Relaxed surfaces of BiInO2 (P63/mmc)

Miller indices refer to the conventional cell with roughly a = 3.4 Å, c = 14.0 Å. A slab's termination, or an adsorbate's site, needn't be the most stable one. Unless it was free, the lattice is the bulk crystal's, which may come from another functional.

A (10-10) slab with Bi2O4 beyond the crystal's formula (18 Bi, 16 In and 36 O atoms), relaxed in r2SCAN:
70
Lattice="6.6945 0 0 0 13.8182 0 0 0 27.0215" pbc="T T F"
Bi 2.552 3.455 7.202
O 1.345 2.003 8.043
O 1.345 4.906 8.043
Bi 0.044 10.364 8.132
Bi 3.295 10.364 8.166
O 0.014 8.045 8.419
O 3.321 8.005 8.399
O 0.014 12.682 8.419
O 3.321 12.722 8.399
In 1.658 0.068 9.131
In 1.658 6.841 9.131
In 5.026 7.118 9.284
In 5.026 13.609 9.284
Bi 0.257 3.455 9.725
O 3.449 1.086 10.147
Bi 3.725 3.455 10.084
O 3.449 5.823 10.147
O 6.616 1.065 10.185
O 6.616 5.844 10.185
Bi 1.659 10.364 11.027
O 1.685 7.98 11.126
Bi 5.011 10.364 11.071
O 1.685 12.747 11.126
O 5.013 8.051 11.232
O 5.013 12.676 11.232
In 3.338 0.02 12.073
In 0.011 6.913 12.07
In 3.338 6.889 12.073
In 0.011 13.814 12.07
Bi 1.577 3.455 12.886
O 1.658 1.098 13.017
O 5.035 1.082 13.037
Bi 5.113 3.455 13.006
O 1.658 5.811 13.017
O 5.035 5.827 13.037
O 0.015 8.007 14.004
O 3.333 7.991 13.984
Bi 3.255 10.364 14.016
O 0.015 12.72 14.004
O 3.333 12.736 13.984
Bi 0.096 10.364 14.136
In 5.031 6.929 14.949
In 5.031 13.798 14.949
In 1.662 0.004 14.952
In 1.662 6.905 14.952
O 3.355 1.142 15.79
O 3.355 5.767 15.79
O 6.683 1.071 15.896
O 6.683 5.838 15.896
Bi 0.015 3.455 15.994
Bi 3.357 3.455 15.95
O 1.752 7.974 16.836
O 1.752 12.753 16.836
O 4.919 7.995 16.874
Bi 4.643 10.364 16.938
O 4.919 12.732 16.874
Bi 1.417 10.364 17.296
In 3.342 0.209 17.737
In 3.342 6.7 17.737
In 0.016 6.978 17.891
In 0.016 13.75 17.891
O 1.66 1.136 18.603
O 5.047 1.096 18.623
O 1.66 5.773 18.603
O 5.047 5.813 18.623
Bi 1.63 3.455 18.889
Bi 5.073 3.455 18.855
O 0.328 8.912 18.979
O 0.328 11.815 18.979
Bi 5.816 10.364 19.82

A (10-10) slab (8 Bi, 8 In and 16 O atoms), relaxed in r2SCAN:
32
Lattice="3.3473 0 0 0 13.8182 0 0 0 25.089" pbc="T T F"
Bi 0 10.364 7.24
O 0 8.019 7.415
O 0 12.709 7.415
In 1.674 7.075 8.29
In 1.674 13.653 8.29
Bi 0 3.455 9.124
O 0 1.056 9.152
O 0 5.853 9.152
Bi 1.674 10.364 10.084
O 1.674 8.018 10.23
O 1.674 12.71 10.23
In 0 0.004 11.118
In 0 6.905 11.118
Bi 1.674 3.455 11.903
O 1.674 1.084 12.038
O 1.674 5.825 12.038
O 0 7.993 13.051
O 0 12.734 13.051
Bi 0 10.364 13.186
In 1.674 6.913 13.971
In 1.674 13.814 13.971
O 0 1.108 14.859
O 0 5.801 14.859
Bi 0 3.455 15.005
O 1.674 7.966 15.937
O 1.674 12.762 15.937
Bi 1.674 10.364 15.965
In 0 0.166 16.799
In 0 6.744 16.799
O 1.674 1.11 17.674
O 1.674 5.8 17.674
Bi 1.674 3.455 17.849

A (10-10) slab with Bi2 beyond the crystal's formula (18 Bi, 16 In and 32 O atoms), relaxed in r2SCAN:
66
Lattice="3.3473 0 0 0 27.6363 0 0 0 27.0215" pbc="T T F"
Bi 1.674 4.477 7.268
Bi 0 24.146 8.077
Bi 0 10.22 8.175
O 0 21.774 8.322
O 0 12.625 8.407
O 0 26.447 8.368
O 0 8.048 8.529
In 1.674 6.832 9.131
In 1.674 20.858 9.21
In 1.674 27.415 9.248
In 1.674 13.551 9.28
Bi 0 3.535 9.929
O 0 0.985 10.066
O 0 14.816 10.11
Bi 0 17.221 10.06
O 0 19.618 10.08
O 0 5.764 10.308
Bi 1.674 24.157 11.042
Bi 1.674 10.224 11.071
O 1.674 21.803 11.145
O 1.674 7.955 11.153
O 1.674 12.642 11.229
O 1.674 26.494 11.21
In 0 20.688 12.041
In 0 0.018 12.073
In 0 6.897 12.114
In 0 13.77 12.084
Bi 1.674 17.252 12.844
O 1.674 1.084 13.008
Bi 1.674 3.478 12.974
O 1.674 14.886 12.975
O 1.674 19.603 12.972
O 1.674 5.853 13.101
O 0 21.783 13.92
O 0 8.034 14.049
O 0 12.75 14.047
Bi 0 24.158 14.047
O 0 26.552 14.013
Bi 0 10.384 14.177
In 1.674 13.867 14.938
In 1.674 20.739 14.908
In 1.674 27.618 14.948
In 1.674 6.949 14.981
O 0 1.142 15.811
O 0 14.994 15.793
O 0 5.833 15.877
O 0 19.681 15.869
Bi 0 3.479 15.98
Bi 0 17.413 15.95
O 1.674 21.872 16.714
O 1.674 8.018 16.941
O 1.674 12.82 16.912
Bi 1.674 10.416 16.961
O 1.674 26.652 16.956
Bi 1.674 24.102 17.092
In 0 14.085 17.742
In 0 0.221 17.773
In 0 6.778 17.812
In 0 20.804 17.89
O 1.674 19.588 18.492
O 1.674 15.011 18.614
O 1.674 1.189 18.654
O 1.674 5.862 18.7
Bi 1.674 17.416 18.846
Bi 1.674 3.491 18.945
Bi 0 23.16 19.753

A (10-10) slab with Bi2 beyond the crystal's formula (18 Bi, 16 In and 32 O atoms), relaxed in r2SCAN:
66
Lattice="6.6945 0 0 0 13.8182 0 0 0 27.0215" pbc="T T F"
Bi 1.679 3.455 7.549
Bi 0.032 10.364 8.099
Bi 3.317 10.364 8.183
O 0.011 8.023 8.373
O 3.336 8.038 8.395
O 0.011 12.704 8.373
O 3.336 12.689 8.395
In 1.67 6.97 9.19
In 1.67 13.758 9.19
In 5.024 7.108 9.254
In 5.024 13.62 9.254
Bi 3.408 3.455 9.962
Bi 6.634 3.455 9.954
O 3.387 1.046 10.119
O 6.652 1.047 10.122
O 3.387 5.863 10.119
O 6.652 5.862 10.122
Bi 1.628 10.364 10.979
O 1.668 8 11.145
Bi 5.033 10.364 11.062
O 1.668 12.727 11.145
O 5.02 8.032 11.212
O 5.02 12.695 11.212
In 0.001 0.005 12.077
In 3.344 0.022 12.071
In 0.001 6.905 12.077
In 3.344 6.887 12.071
Bi 1.64 3.455 12.839
O 1.662 1.092 13.001
O 5.031 1.076 13.046
O 1.662 5.817 13.001
O 5.031 5.833 13.046
Bi 5.033 3.455 13.164
Bi 3.335 10.364 13.858
O 0.012 8.001 14.02
O 3.337 7.985 13.975
O 0.012 12.726 14.02
O 3.337 12.742 13.975
Bi 0.034 10.364 14.183
In 1.673 6.914 14.945
In 1.673 13.814 14.945
In 5.024 6.931 14.951
In 5.024 13.796 14.951
O 3.348 1.123 15.81
O 3.348 5.786 15.81
O 0.005 1.091 15.877
O 0.005 5.818 15.877
Bi 0.046 3.455 16.042
Bi 3.335 3.455 15.96
O 1.716 7.956 16.9
O 4.981 7.955 16.902
O 1.716 12.771 16.9
O 4.981 12.772 16.902
Bi 1.734 10.364 17.068
Bi 4.96 10.364 17.06
In 0.003 0.06 17.831
In 3.344 0.198 17.767
In 3.344 6.711 17.767
In 0.003 6.849 17.831
O 1.663 1.114 18.648
O 5.032 1.129 18.626
O 1.663 5.795 18.648
O 5.032 5.78 18.626
Bi 5.051 3.455 18.838
Bi 1.642 3.455 18.923
Bi 6.689 10.364 19.472

A (10-10) slab with Bi2O2 beyond the crystal's formula (18 Bi, 16 In and 34 O atoms), relaxed in r2SCAN:
68
Lattice="6.6945 0 0 0 13.8182 0 0 0 27.0215" pbc="T T F"
O 1.776 1.264 7.46
Bi 1.854 3.276 7.488
Bi 3.346 10.391 8.094
Bi 6.567 10.386 8.088
O 6.682 8.006 8.344
O 3.354 8.044 8.378
O 6.662 12.618 8.437
O 3.393 12.601 8.474
In 1.686 13.771 9.062
In 5.028 7.082 9.248
In 1.675 7.119 9.259
In 5.04 13.634 9.273
Bi 0.01 3.433 9.96
O 3.452 1.084 10.132
O 6.676 1.076 10.107
Bi 3.519 3.42 10.067
O 0.027 5.867 10.099
O 3.367 5.868 10.089
Bi 1.888 10.447 10.969
Bi 5.249 10.361 11.031
O 1.722 12.767 11.102
O 1.707 8.049 11.203
O 5.052 8.018 11.196
O 5.06 12.693 11.225
In 0.035 0.006 12.055
In 3.363 0.04 12.067
In 0.019 6.907 12.08
In 3.362 6.883 12.075
Bi 1.635 3.45 12.855
O 1.662 1.096 13.006
O 1.67 5.817 12.995
O 5.045 5.832 13.035
O 5.059 1.075 13.05
Bi 5.153 3.438 13.169
Bi 3.215 10.38 13.852
O 0.004 8.001 14.026
O 3.324 7.986 13.987
O 0.011 12.722 14.015
O 3.309 12.743 13.971
Bi 0.038 10.368 14.167
In 1.655 6.911 14.942
In 5.006 6.935 14.946
In 1.639 13.812 14.966
In 5.005 13.778 14.955
O 3.308 1.125 15.796
O 3.317 5.8 15.826
O 6.661 5.769 15.818
O 6.646 1.051 15.919
Bi 3.119 3.457 15.991
Bi 6.481 3.371 16.053
O 1.647 7.952 16.922
O 5.001 7.95 16.932
O 1.693 12.743 16.915
O 4.916 12.734 16.889
Bi 4.849 10.398 16.955
Bi 1.664 10.385 17.062
In 3.328 0.184 17.748
In 3.34 6.736 17.774
In 6.694 6.699 17.762
In 6.683 0.047 17.959
O 4.975 1.217 18.548
O 1.706 1.201 18.584
O 5.014 5.774 18.643
O 1.686 5.812 18.677
Bi 1.802 3.432 18.934
Bi 5.022 3.427 18.928
Bi 6.514 10.543 19.534
O 6.592 12.554 19.562

A (10-10) slab with Bi2 beyond the crystal's formula (10 Bi, 8 In and 16 O atoms), relaxed in r2SCAN:
34
Lattice="3.3473 0 0 0 13.8182 0 0 0 27.0215" pbc="T T F"
Bi 1.674 4.385 7.287
Bi 0 10.18 8.105
O 0 12.532 8.41
O 0 7.982 8.489
In 1.674 6.793 9.114
In 1.674 13.496 9.276
Bi 0 3.462 9.936
O 0 0.92 10.073
O 0 5.701 10.283
Bi 1.674 10.189 11.023
O 1.674 7.909 11.111
O 1.674 12.596 11.243
In 0 6.856 12.079
In 0 13.767 12.074
O 1.674 1.063 12.973
Bi 1.674 3.448 12.952
O 1.674 5.803 13.083
O 0 8.015 13.939
O 0 12.755 14.049
Bi 0 10.37 14.069
In 1.674 0.052 14.947
In 1.674 6.962 14.943
O 0 1.222 15.778
O 0 5.91 15.911
Bi 0 3.629 15.998
O 1.674 8.117 16.739
O 1.674 12.898 16.949
Bi 1.674 10.356 17.086
In 0 0.322 17.746
In 0 7.026 17.907
O 1.674 5.836 18.533
O 1.674 1.286 18.611
Bi 1.674 3.638 18.917
Bi 0 9.433 19.735

A (10-10) slab with Bi2O2 beyond the crystal's formula (18 Bi, 16 In and 34 O atoms), relaxed in r2SCAN:
68
Lattice="3.3473 0 0 0 27.6363 0 0 0 27.0215" pbc="T T F"
Bi 1.674 3.136 7.125
O 1.674 1.163 7.416
Bi 0 24.215 8.061
Bi 0 10.345 8.185
O 0 21.776 8.339
O 0 8.033 8.387
O 0 12.697 8.395
O 0 26.349 8.544
In 1.674 27.565 9.079
In 1.674 20.917 9.245
In 1.674 7.061 9.271
In 1.674 13.644 9.271
Bi 0 3.361 10.016
O 0 1.1 10.144
O 0 5.87 10.113
O 0 14.872 10.12
Bi 0 17.305 10.09
O 0 19.659 10.131
Bi 1.674 24.272 10.978
Bi 1.674 10.345 11.074
O 1.674 26.567 11.141
O 1.674 8.019 11.211
O 1.674 12.701 11.208
O 1.674 21.857 11.186
In 0 0.015 12.044
In 0 6.874 12.095
In 0 13.825 12.09
In 0 20.752 12.069
Bi 1.674 17.303 12.866
O 1.674 1.081 13.037
Bi 1.674 3.411 13.035
O 1.674 5.834 13.032
O 1.674 14.907 13.004
O 1.674 19.639 12.99
O 0 7.998 14.032
O 0 12.729 14.018
O 0 21.802 13.989
Bi 0 24.225 13.987
O 0 26.555 13.985
Bi 0 10.333 14.156
In 1.674 13.812 14.931
In 1.674 20.762 14.926
In 1.674 6.884 14.953
In 1.674 27.621 14.977
O 0 5.779 15.836
O 0 14.935 15.814
O 0 19.617 15.81
O 0 1.069 15.881
Bi 0 17.291 15.948
Bi 0 3.364 16.043
O 1.674 7.978 16.891
Bi 1.674 10.332 16.932
O 1.674 12.764 16.901
O 1.674 21.766 16.909
O 1.674 26.537 16.878
Bi 1.674 24.275 17.006
In 0 6.719 17.776
In 0 13.993 17.75
In 0 20.575 17.75
In 0 0.072 17.943
O 1.674 1.287 18.477
O 1.674 14.939 18.626
O 1.674 19.603 18.634
O 1.674 5.86 18.682
Bi 1.674 17.291 18.836
Bi 1.674 3.422 18.96
O 0 26.473 19.606
Bi 0 24.501 19.897

A (10-10) slab with Bi4O2 beyond the crystal's formula (20 Bi, 16 In and 34 O atoms), relaxed in r2SCAN:
70
Lattice="6.6945 0 0 0 13.8182 0 0 0 27.0215" pbc="T T F"
Bi 4.957 3.734 7.139
Bi 1.827 2.851 7.41
O 4.922 5.714 7.42
Bi 0.038 10.446 8.076
Bi 3.252 10.444 8.1
O 0.021 12.777 8.387
O 3.352 12.77 8.401
O 0.019 8.19 8.464
O 3.301 8.206 8.488
In 1.692 0.095 9.113
In 5.006 7.016 9.059
In 1.66 7.163 9.28
In 5.035 13.653 9.298
Bi 6.656 3.507 9.947
Bi 3.325 3.505 10.07
O 0.033 5.878 10.093
O 3.278 5.888 10.111
O 3.442 1.115 10.199
O 6.631 1.126 10.162
Bi 5.115 10.314 10.997
Bi 1.732 10.495 10.971
O 5.034 7.995 11.128
O 1.684 12.809 11.095
O 1.666 8.094 11.24
O 5.047 12.682 11.227
In 0.014 0.043 12.074
In 3.357 0.024 12.08
In 3.355 6.936 12.055
In 6.691 6.902 12.061
O 1.684 1.093 13.048
Bi 1.812 3.474 13.027
O 1.697 5.837 13.015
O 5.009 5.828 13.011
O 5.03 1.093 13.053
Bi 5.024 3.46 13.066
O 3.359 7.99 14.011
O 6.671 7.981 14.006
Bi 6.556 10.344 13.995
Bi 3.345 10.359 13.955
O 3.338 12.726 13.969
O 6.684 12.725 13.974
In 1.659 13.775 14.948
In 5.011 13.794 14.941
In 1.677 6.916 14.961
In 5.013 6.882 14.967
O 3.321 1.137 15.795
O 0.007 5.724 15.782
O 6.684 1.009 15.926
O 3.334 5.823 15.893
Bi 3.253 3.504 16.025
Bi 6.636 3.324 16.051
O 4.926 12.703 16.823
O 1.64 7.94 16.928
O 5.09 7.93 16.911
O 1.737 12.693 16.859
Bi 5.043 10.314 16.951
Bi 1.712 10.311 17.074
In 3.334 0.165 17.723
In 0.014 6.656 17.741
In 6.676 13.723 17.909
In 3.362 6.803 17.962
O 5.067 5.612 18.534
O 1.653 1.042 18.634
O 5.016 1.048 18.621
O 1.654 5.628 18.558
Bi 1.636 3.373 18.945
Bi 5.116 3.374 18.922
O 3.446 8.104 19.601
Bi 6.541 10.967 19.611
Bi 3.411 10.084 19.883

A (10-10) slab with In2O4 beyond the crystal's formula (14 Bi, 16 In and 32 O atoms), relaxed in r2SCAN:
62
Lattice="6.6945 0 0 0 13.8182 0 0 0 25.089" pbc="T T F"
Bi 0.119 10.364 7.147
Bi 3.277 10.364 7.234
O 0.026 8.072 7.4
O 0.026 12.655 7.4
O 3.335 8.019 7.475
O 3.335 12.709 7.475
In 1.651 7.046 8.331
In 5.048 7.119 8.341
In 5.048 13.609 8.341
In 1.651 13.682 8.331
O 6.674 0.947 9.155
O 3.353 1.055 9.199
O 3.353 5.854 9.199
O 6.674 5.962 9.155
Bi 3.363 3.455 9.263
Bi 1.664 10.364 10
O 1.688 8.047 10.251
O 5.003 8.053 10.298
O 1.688 12.681 10.251
O 5.003 12.674 10.298
Bi 5.005 10.364 10.37
In 0.004 0.027 11.105
In 0.004 6.882 11.105
In 3.34 6.912 11.137
In 3.34 13.815 11.137
Bi 1.633 3.455 11.848
Bi 5.084 3.455 11.843
O 1.675 1.084 12.049
O 5.017 1.095 12.033
O 1.675 5.825 12.049
O 5.017 5.814 12.033
O 6.693 7.993 13.04
O 6.693 12.734 13.04
O 3.351 8.004 13.056
O 3.351 12.723 13.056
Bi 0.041 10.364 13.241
Bi 3.284 10.364 13.246
In 5.028 0.003 13.952
In 1.67 6.936 13.984
In 5.028 6.906 13.952
In 1.67 13.791 13.984
Bi 3.363 3.455 14.719
O 3.365 1.144 14.791
O 6.68 1.137 14.838
O 3.365 5.765 14.791
O 6.68 5.772 14.838
Bi 0.01 3.455 15.089
Bi 5.005 10.364 15.826
O 1.694 7.856 15.934
O 5.015 7.964 15.89
O 5.015 12.763 15.89
O 1.694 12.871 15.934
In 3.32 0.21 16.748
In 3.32 6.699 16.748
In 0.023 0.136 16.758
In 0.023 6.773 16.758
O 5.033 1.11 17.614
O 5.033 5.8 17.614
O 1.648 1.163 17.689
O 1.648 5.746 17.689
Bi 1.555 3.455 17.942
Bi 5.091 3.455 17.855

A (10-10) slab with Bi6 beyond the crystal's formula (20 Bi, 14 In and 28 O atoms), relaxed in r2SCAN:
62
Lattice="3.3473 0 0 0 27.6363 0 0 0 27.0215" pbc="T T F"
Bi 1.674 4.654 7.074
Bi 1.674 18.189 7.357
Bi 0 10.357 8.016
O 0 12.687 8.341
Bi 0 23.771 8.266
O 0 8.14 8.394
O 0 21.708 8.525
In 1.674 6.966 8.956
In 1.674 13.587 9.255
In 1.674 20.499 9.254
Bi 0 3.689 9.666
Bi 0 17.243 10.026
O 0 5.757 10.143
O 0 14.788 10.106
O 0 19.51 10.396
Bi 1.674 10.253 10.946
O 1.674 7.93 10.994
Bi 1.674 24.083 11.149
O 1.674 12.632 11.2
O 1.674 21.718 11.173
O 1.674 26.403 11.25
In 0 6.9 11.978
In 0 13.779 12.08
In 0 27.353 12.144
In 0 20.702 12.175
O 1.674 1.027 12.819
Bi 1.674 3.484 12.792
O 1.674 5.822 12.95
O 1.674 14.881 12.988
Bi 1.674 17.276 13.027
O 1.674 19.63 13.172
O 0 8.006 13.85
Bi 0 10.36 13.994
O 0 12.756 14.033
O 0 21.815 14.071
Bi 0 24.153 14.23
O 0 26.609 14.203
In 1.674 6.934 14.847
In 1.674 0.283 14.877
In 1.674 13.858 14.942
In 1.674 20.736 15.044
O 0 1.234 15.771
O 0 5.918 15.848
O 0 15.005 15.821
Bi 0 3.553 15.872
O 0 19.707 16.027
Bi 0 17.383 16.076
O 1.674 8.126 16.626
O 1.674 12.848 16.916
O 1.674 21.879 16.878
Bi 1.674 10.393 16.996
Bi 1.674 23.947 17.356
In 0 7.137 17.768
In 0 14.05 17.766
In 0 20.67 18.066
O 1.674 5.928 18.496
O 1.674 19.496 18.628
O 1.674 14.949 18.681
Bi 1.674 3.865 18.755
Bi 1.674 17.279 19.006
Bi 0 9.447 19.665
Bi 0 22.982 19.948

A (10-10) slab with CO added as an adsorbate (12 Bi, 1 C, 12 In and 25 O atoms), relaxed in RPBE with the first 26 atoms held:
50
Lattice="6.8289 0 0 0 14.0863 0 0 0 22.3453" pbc="T T F"
Bi 0 10.565 5.949
Bi 3.414 10.565 5.949
O 0 8.173 6.113
O 3.414 8.173 6.113
O 0 12.957 6.113
O 3.414 12.957 6.113
In 1.707 7.239 7.033
In 5.122 7.239 7.033
In 1.707 13.89 7.033
In 5.122 13.89 7.033
Bi 0 3.522 7.846
Bi 3.414 3.522 7.846
O 0 1.067 7.892
O 3.414 1.067 7.892
O 0 5.976 7.892
O 3.414 5.976 7.892
O 1.707 8.184 9.035
O 5.122 8.184 9.035
Bi 1.707 10.565 9.003
Bi 5.122 10.565 9.003
O 1.707 12.945 9.035
O 5.122 12.945 9.035
In 0 0 9.923
In 3.414 0 9.923
In 0 7.043 9.923
In 3.414 7.043 9.923
Bi 1.731 3.49 10.683
O 5.148 1.135 10.837
O 1.705 5.898 10.81
O 5.125 5.91 10.838
O 1.713 1.11 10.858
Bi 5.143 3.513 10.998
O 3.412 8.139 11.914
O 6.722 12.991 11.868
O 6.826 8.077 12.008
Bi 3.504 10.543 12.003
Bi 6.675 10.63 12.007
O 3.407 12.998 11.962
In 5.105 0.035 12.782
In 1.708 6.856 12.797
In 5.088 6.915 12.802
In 1.837 0.177 12.93
O 3.619 1.318 13.553
O 6.782 5.908 13.773
O 3.407 6.014 13.767
Bi 3.536 3.567 13.947
Bi 6.604 3.761 14.088
O 6.106 14.032 14.73
C 0.558 0.043 14.882
O 1.213 0.062 15.905

A (10-10) slab with CO added as an adsorbate (12 Bi, 1 C, 12 In and 25 O atoms), relaxed in RPBE with the first 26 atoms held:
50
Lattice="6.8289 0 0 0 14.0863 0 0 0 22.3453" pbc="T T F"
Bi 0 10.565 5.949
Bi 3.414 10.565 5.949
O 0 8.173 6.113
O 3.414 8.173 6.113
O 0 12.957 6.113
O 3.414 12.957 6.113
In 1.707 7.239 7.033
In 5.122 7.239 7.033
In 1.707 13.89 7.033
In 5.122 13.89 7.033
Bi 0 3.522 7.846
Bi 3.414 3.522 7.846
O 0 1.067 7.892
O 3.414 1.067 7.892
O 0 5.976 7.892
O 3.414 5.976 7.892
O 1.707 8.184 9.035
O 5.122 8.184 9.035
Bi 1.707 10.565 9.003
Bi 5.122 10.565 9.003
O 1.707 12.945 9.035
O 5.122 12.945 9.035
In 0 0 9.923
In 3.414 0 9.923
In 0 7.043 9.923
In 3.414 7.043 9.923
Bi 5.122 3.519 10.668
O 1.708 1.132 10.829
O 5.122 1.152 10.786
O 1.708 5.92 10.84
O 5.122 5.892 10.786
Bi 1.707 3.529 10.974
O 3.448 8.111 11.96
O 6.794 8.111 11.961
Bi 3.547 10.566 12.021
Bi 6.694 10.566 12.021
O 3.447 13.024 11.958
O 6.795 13.024 11.959
In 1.708 0.158 12.815
In 5.123 0.252 12.812
In 5.123 6.789 12.807
In 1.708 6.913 12.832
O 0.028 1.134 13.741
O 3.39 1.134 13.74
O 0.027 5.915 13.745
O 3.393 5.915 13.743
Bi 0.145 3.524 13.936
Bi 3.274 3.525 13.935
C 1.716 8.394 15.573
O 1.72 8.441 16.711

A (10-10) slab with CO added as an adsorbate (12 Bi, 1 C, 12 In and 25 O atoms), relaxed in RPBE with the first 26 atoms held:
50
Lattice="6.8289 0 0 0 14.0863 0 0 0 22.3453" pbc="T T F"
Bi 0 10.565 5.949
Bi 3.414 10.565 5.949
O 0 8.173 6.113
O 3.414 8.173 6.113
O 0 12.957 6.113
O 3.414 12.957 6.113
In 1.707 7.239 7.033
In 5.122 7.239 7.033
In 1.707 13.89 7.033
In 5.122 13.89 7.033
Bi 0 3.522 7.846
Bi 3.414 3.522 7.846
O 0 1.067 7.892
O 3.414 1.067 7.892
O 0 5.976 7.892
O 3.414 5.976 7.892
O 1.707 8.184 9.035
O 5.122 8.184 9.035
Bi 1.707 10.565 9.003
Bi 5.122 10.565 9.003
O 1.707 12.945 9.035
O 5.122 12.945 9.035
In 0 0 9.923
In 3.414 0 9.923
In 0 7.043 9.923
In 3.414 7.043 9.923
Bi 1.707 3.515 10.703
O 1.707 1.136 10.809
O 5.122 1.143 10.813
O 1.707 5.899 10.8
O 5.122 5.905 10.819
Bi 5.122 3.526 10.937
O 3.419 8.11 11.957
O 6.824 8.11 11.957
Bi 3.53 10.565 12.012
Bi 6.713 10.565 12.012
O 3.423 13.021 11.955
O 6.821 13.021 11.955
In 1.707 0.205 12.829
In 5.122 0.183 12.804
In 1.707 6.816 12.814
In 5.122 6.871 12.814
O 3.435 1.135 13.74
O 6.809 1.135 13.74
O 3.432 5.914 13.741
O 6.811 5.914 13.741
Bi 3.55 3.523 13.925
Bi 6.693 3.523 13.925
C 1.707 12.8 15.479
O 1.707 12.689 16.612

A (10-10) slab with O added as an adsorbate (12 Bi, 12 In and 25 O atoms), relaxed in RPBE with the first 26 atoms held:
49
Lattice="6.8289 0 0 0 14.0863 0 0 0 22.3453" pbc="T T F"
Bi 0 10.565 5.949
Bi 3.414 10.565 5.949
O 0 8.173 6.113
O 3.414 8.173 6.113
O 0 12.957 6.113
O 3.414 12.957 6.113
In 1.707 7.239 7.033
In 5.122 7.239 7.033
In 1.707 13.89 7.033
In 5.122 13.89 7.033
Bi 0 3.522 7.846
Bi 3.414 3.522 7.846
O 0 1.067 7.892
O 3.414 1.067 7.892
O 0 5.976 7.892
O 3.414 5.976 7.892
O 1.707 8.184 9.035
O 5.122 8.184 9.035
Bi 1.707 10.565 9.003
Bi 5.122 10.565 9.003
O 1.707 12.945 9.035
O 5.122 12.945 9.035
In 0 0 9.923
In 3.414 0 9.923
In 0 7.043 9.923
In 3.414 7.043 9.923
Bi 5.123 3.521 10.678
O 1.707 1.125 10.835
O 5.122 1.146 10.789
O 1.707 5.917 10.835
O 5.122 5.898 10.79
Bi 1.706 3.521 10.974
O 3.436 8.116 11.962
O 6.806 8.116 11.962
O 3.437 13.016 11.963
O 6.804 13.016 11.963
Bi 0.018 10.571 12.1
Bi 3.394 10.571 12.099
In 1.706 0.132 12.828
In 5.12 0.247 12.816
In 5.12 6.802 12.814
In 1.706 6.911 12.825
O 1.706 10.576 13.434
O 0.026 1.138 13.729
O 3.386 1.141 13.728
O 0.025 5.913 13.731
O 3.386 5.91 13.731
Bi 0.14 3.525 13.935
Bi 3.266 3.524 13.945

A (10-10) slab with O added as an adsorbate (12 Bi, 12 In and 25 O atoms), relaxed in RPBE with the first 26 atoms held:
49
Lattice="6.8289 0 0 0 14.0863 0 0 0 22.3453" pbc="T T F"
Bi 0 10.565 5.949
Bi 3.414 10.565 5.949
O 0 8.173 6.113
O 3.414 8.173 6.113
O 0 12.957 6.113
O 3.414 12.957 6.113
In 1.707 7.239 7.033
In 5.122 7.239 7.033
In 1.707 13.89 7.033
In 5.122 13.89 7.033
Bi 0 3.522 7.846
Bi 3.414 3.522 7.846
O 0 1.067 7.892
O 3.414 1.067 7.892
O 0 5.976 7.892
O 3.414 5.976 7.892
O 1.707 8.184 9.035
O 5.122 8.184 9.035
Bi 1.707 10.565 9.003
Bi 5.122 10.565 9.003
O 1.707 12.945 9.035
O 5.122 12.945 9.035
In 0 0 9.923
In 3.414 0 9.923
In 0 7.043 9.923
In 3.414 7.043 9.923
Bi 5.122 3.521 10.62
O 1.708 1.145 10.806
O 5.122 1.161 10.774
Bi 1.706 3.522 10.795
O 1.708 5.9 10.807
O 5.122 5.884 10.775
O 3.443 8.057 11.997
O 6.802 8.057 11.997
Bi 3.555 10.563 12.05
Bi 6.691 10.563 12.049
O 3.443 13.074 11.996
O 6.803 13.074 11.995
In 1.709 0.232 12.821
In 5.123 0.328 12.822
In 5.123 6.715 12.823
In 1.709 6.81 12.822
O 5.122 3.522 12.979
O 0.029 1.202 13.782
O 3.389 1.203 13.783
O 0.029 5.841 13.782
O 3.389 5.84 13.784
Bi 0.051 3.521 14.255
Bi 3.371 3.521 14.258

A (10-10) slab (12 Bi, 12 In and 24 O atoms), relaxed in RPBE with the first 26 atoms held:
48
Lattice="6.8289 0 0 0 14.0863 0 0 0 22.3453" pbc="T T F"
Bi 0 10.565 5.949
Bi 3.414 10.565 5.949
O 0 8.173 6.113
O 3.414 8.173 6.113
O 0 12.957 6.113
O 3.414 12.957 6.113
In 1.707 7.239 7.033
In 5.122 7.239 7.033
In 1.707 13.89 7.033
In 5.122 13.89 7.033
Bi 0 3.522 7.846
Bi 3.414 3.522 7.846
O 0 1.067 7.892
O 3.414 1.067 7.892
O 0 5.976 7.892
O 3.414 5.976 7.892
O 1.707 8.184 9.035
O 5.122 8.184 9.035
Bi 1.707 10.565 9.003
Bi 5.122 10.565 9.003
O 1.707 12.945 9.035
O 5.122 12.945 9.035
In 0 0 9.923
In 3.414 0 9.923
In 0 7.043 9.923
In 3.414 7.043 9.923
Bi 5.121 3.522 10.704
O 1.707 1.139 10.818
O 5.122 1.142 10.799
O 1.707 5.903 10.818
O 5.122 5.902 10.799
Bi 1.708 3.521 10.95
O 0.005 8.109 11.956
O 3.41 8.109 11.955
Bi 0.119 10.565 12.003
Bi 3.296 10.564 12
O 0.004 13.019 11.954
O 3.411 13.019 11.953
In 1.708 0.175 12.815
In 5.122 0.221 12.813
In 5.122 6.82 12.814
In 1.707 6.864 12.815
O 0.016 1.129 13.738
O 3.399 1.129 13.739
O 0.016 5.91 13.739
O 3.399 5.91 13.739
Bi 0.137 3.519 13.93
Bi 3.278 3.519 13.93
